Relaxed crystal structures

RbMnCl2F (R3m), relaxed in r2SCAN+rVV10:
{"group": "R3m", "cell": {"a": 6.908, "c": 26.021}, "sites": [["Rb", "3a", 0, 0, 0], ["Rb", "3a", 0, 0, 0.1915], ["Rb", "3a", 0, 0, 0.4479], ["Mn", "3a", 0, 0, 0.6164], ["Mn", "3a", 0, 0, 0.7327], ["Mn", "3a", 0, 0, 0.8396], ["Cl", "9b", 0.1638, 0.8362, 0.5583], ["Cl", "9b", 0.167, 0.833, 0.342], ["F", "9b", 0.1333, 0.8667, 0.7866]]}

RbMnP (P4/nmm), relaxed in r2SCAN+rVV10:
{"group": "P4/nmm", "origin": 2, "cell": {"a": 4.233, "c": 8.051}, "sites": [["Mn", "2a", 0.75, 0.25, 0], ["P", "2c", 0.25, 0.25, 0.1644], ["Rb", "2c", 0.25, 0.25, 0.6446]]}

RbLiMn2P2 (P4/nmm), relaxed in r2SCAN+rVV10:
{"group": "P4/nmm", "origin": 2, "cell": {"a": 4.137, "c": 14.057}, "sites": [["Li", "2a", 0.75, 0.25, 0], ["P", "2c", 0.25, 0.25, 0.1116], ["Mn", "4f", 0.75, 0.25, 0.2073], ["P", "2c", 0.25, 0.25, 0.6962], ["Rb", "2c", 0.25, 0.25, 0.4153]]}

RbMn2PO (I4mm), relaxed in r2SCAN+rVV10:
{"group": "I4mm", "cell": {"a": 3.834, "c": 13.118}, "sites": [["Rb", "2a", 0, 0, 0.0558], ["Mn", "4b", 0, 0.5, 0.2919], ["P", "2a", 0, 0, 0.4004], ["O", "2a", 0, 0, 0.7239]]}

RbMn2CuP2 (P4/nmm), relaxed in r2SCAN+rVV10:
{"group": "P4/nmm", "origin": 2, "cell": {"a": 4.062, "c": 13.845}, "sites": [["Cu", "2a", 0.75, 0.25, 0], ["P", "2c", 0.25, 0.25, 0.0964], ["Mn", "4f", 0.75, 0.25, 0.1969], ["P", "2c", 0.25, 0.25, 0.7043], ["Rb", "2c", 0.25, 0.25, 0.4111]]}

RbMn2Be2P3 (P4mm), relaxed in r2SCAN+rVV10:
{"group": "P4mm", "cell": {"a": 3.831, "c": 9.839}, "sites": [["Rb", "1a", 0, 0, 0], ["P", "1b", 0.5, 0.5, 0.223], ["Mn", "2c", 0.5, 0, 0.3645], ["P", "1a", 0, 0, 0.5205], ["Be", "2c", 0.5, 0, 0.6588], ["P", "1b", 0.5, 0.5, 0.7697]]}

RbNaMn2P2 (P4/nmm), relaxed in r2SCAN+rVV10:
{"group": "P4/nmm", "origin": 2, "cell": {"a": 4.132, "c": 14.938}, "sites": [["Na", "2c", 0.25, 0.25, 0.937], ["P", "2c", 0.25, 0.25, 0.1334], ["Mn", "4f", 0.75, 0.25, 0.2244], ["P", "2c", 0.25, 0.25, 0.6851], ["Rb", "2c", 0.25, 0.25, 0.42]]}

RbNaMn2P2 (P4mm), relaxed in r2SCAN+rVV10:
{"group": "P4mm", "cell": {"a": 4.102, "c": 8.027}, "sites": [["Mn", "2c", 0.5, 0, 0], ["P", "1a", 0, 0, 0.1762], ["Na", "1b", 0.5, 0.5, 0.2852], ["Rb", "1a", 0, 0, 0.6212], ["P", "1b", 0.5, 0.5, 0.8347]]}

RbLiMn2P2 (P4mm), relaxed in r2SCAN+rVV10:
{"group": "P4mm", "cell": {"a": 3.994, "c": 8.147}, "sites": [["Mn", "2c", 0.5, 0, 0], ["P", "1a", 0, 0, 0.1789], ["Li", "1b", 0.5, 0.5, 0.2365], ["Rb", "1a", 0, 0, 0.608], ["P", "1b", 0.5, 0.5, 0.8343]]}

RbLiMn2P2 (P4/nmm), relaxed in r2SCAN+rVV10:
{"group": "P4/nmm", "origin": 2, "cell": {"a": 4.06, "c": 14.517}, "sites": [["Li", "2c", 0.25, 0.25, 0.9414], ["P", "2c", 0.25, 0.25, 0.1151], ["Mn", "4f", 0.75, 0.25, 0.2094], ["P", "2c", 0.25, 0.25, 0.6962], ["Rb", "2c", 0.25, 0.25, 0.4142]]}

RbLiMn2P2 (P-3m1), relaxed in r2SCAN+rVV10:
{"group": "P-3m1", "cell": {"a": 4.19, "c": 8.022}, "sites": [["Rb", "1a", 0, 0, 0], ["Li", "1b", 0, 0, 0.5], ["P", "2d", "1/3", "2/3", 0.3151], ["Mn", "2d", "1/3", "2/3", 0.6252]]}
